Relaxed crystal structures

Cs2BrClF8 (Immm), relaxed in r2SCAN:
{"group": "Immm", "cell": {"a": 5.53, "b": 6.831, "c": 12.154}, "sites": [["Cs", "4i", 0, 0, 0.2839], ["Br", "2b", 0, 0.5, 0.5], ["Cl", "2d", 0.5, 0, 0.5], ["F", "4h", 0, 0.2215, 0.5], ["F", "4j", 0.5, 0, 0.1584], ["F", "8l", 0, 0.3139, 0.1069]]}

CsBrF2 (P4/mmm), relaxed in r2SCAN:
{"group": "P4/mmm", "cell": {"a": 4.02, "c": 6.587}, "sites": [["Br", "1a", 0, 0, 0], ["Cs", "1d", 0.5, 0.5, 0.5], ["F", "2g", 0, 0, 0.3009]]}

NaPb2BrF4 (P4/mmm), relaxed in r2SCAN:
{"group": "P4/mmm", "cell": {"a": 4.015, "c": 9.325}, "sites": [["Na", "1a", 0, 0, 0], ["Pb", "2h", 0.5, 0.5, 0.2817], ["Br", "1b", 0, 0, 0.5], ["F", "4i", 0, 0.5, 0.1521]]}

KSn2BrF4 (P4/mmm), relaxed in r2SCAN:
{"group": "P4/mmm", "cell": {"a": 3.982, "c": 9.8}, "sites": [["K", "1a", 0, 0, 0], ["Sn", "2h", 0.5, 0.5, 0.2983], ["Br", "1b", 0, 0, 0.5], ["F", "4i", 0, 0.5, 0.1813]]}

Be2BrF3 (C2), relaxed in r2SCAN:
{"group": "C2", "cell": {"a": 8.465, "b": 4.618, "c": 5.489, "beta": 116.39}, "sites": [["Be", "4c", 0.1353, 0, 0.4049], ["Br", "2a", 0, 0.2154, 0], ["F", "2b", 0, 0.8914, 0.5], ["F", "4c", 0.2453, 0.2491, 0.5924]]}

Be2BrF3 (Ama2), relaxed in r2SCAN:
{"group": "Ama2", "cell": {"a": 8.014, "b": 10.436, "c": 4.622}, "sites": [["Be", "8c", 0.0677, 0.1839, 0], ["Br", "4a", 0, 0, 0.2154], ["F", "4b", 0.25, 0.1815, 0.895], ["F", "8c", 0.049, 0.283, 0.2475]]}

Be4IBrF6 (Cm), relaxed in r2SCAN:
{"group": "Cm", "cell": {"a": 9.489, "b": 10.914, "c": 4.664, "beta": 120.49}, "sites": [["Be", "4b", 0.069, 0.1805, 0.069], ["Be", "4b", 0.4291, 0.1953, 0.43], ["Br", "2a", 0.0131, 0, 0.2085], ["I", "2a", 0.5223, 0, 0.739], ["F", "4b", 0.2483, 0.1896, 0.154], ["F", "4b", 0.0375, 0.2715, 0.2847], ["F", "4b", 0.4538, 0.2901, 0.6981]]}

Be4IBrF6 (C2), relaxed in r2SCAN:
{"group": "C2", "cell": {"a": 10.922, "b": 4.673, "c": 8.106, "beta": 91.84}, "sites": [["Be", "4c", 0.186, 0, 0.0663], ["Be", "4c", 0.1895, 0.0068, 0.429], ["Br", "2a", 0, 0.1871, 0], ["I", "2b", 0, 0.2492, 0.5], ["F", "4c", 0.1881, 0.905, 0.2485], ["F", "4c", 0.2768, 0.2512, 0.0452], ["F", "4c", 0.2819, 0.2555, 0.454]]}

Be4IBrF6 (Cm), relaxed in r2SCAN:
{"group": "Cm", "cell": {"a": 8.825, "b": 12.335, "c": 4.768, "beta": 122.5}, "sites": [["Be", "4b", 0.112, 0.1564, 0.112], ["Be", "4b", 0.8862, 0.1645, 0.388], ["Br", "2a", 0.2466, 0, 0.1533], ["I", "2a", 0.708, 0, 0.1198], ["F", "4b", 0.052, 0.1676, 0.3597], ["F", "4b", 0.9479, 0.1729, 0.7561], ["F", "4b", 0.2577, 0.2416, 0.1904]]}

Be4IBrF6 (C2), relaxed in r2SCAN:
{"group": "C2", "cell": {"a": 8.47, "b": 4.653, "c": 11.422, "beta": 115.35}, "sites": [["Be", "4c", 0.1285, 0.0007, 0.1942], ["Be", "4c", 0.8549, 0, 0.2848], ["Br", "2a", 0, 0.2103, 0], ["I", "2b", 0, 0.2317, 0.5], ["F", "4c", 0.9911, 0.8946, 0.2389], ["F", "4c", 0.2345, 0.2514, 0.2815], ["F", "4c", 0.7489, 0.2511, 0.1977]]}

Be4IBrF6 (Cm), relaxed in PBE:
{"group": "Cm", "cell": {"a": 9.772, "b": 11.012, "c": 4.839, "beta": 120.57}, "sites": [["Be", "4b", 0.069, 0.1819, 0.069], ["Be", "4b", 0.4292, 0.1964, 0.4298], ["Br", "2a", 0.0086, 0, 0.1835], ["I", "2a", 0.5259, 0, 0.7148], ["F", "4b", 0.2485, 0.1931, 0.1812], ["F", "4b", 0.0243, 0.2707, 0.2629], ["F", "4b", 0.4669, 0.2892, 0.704]]}
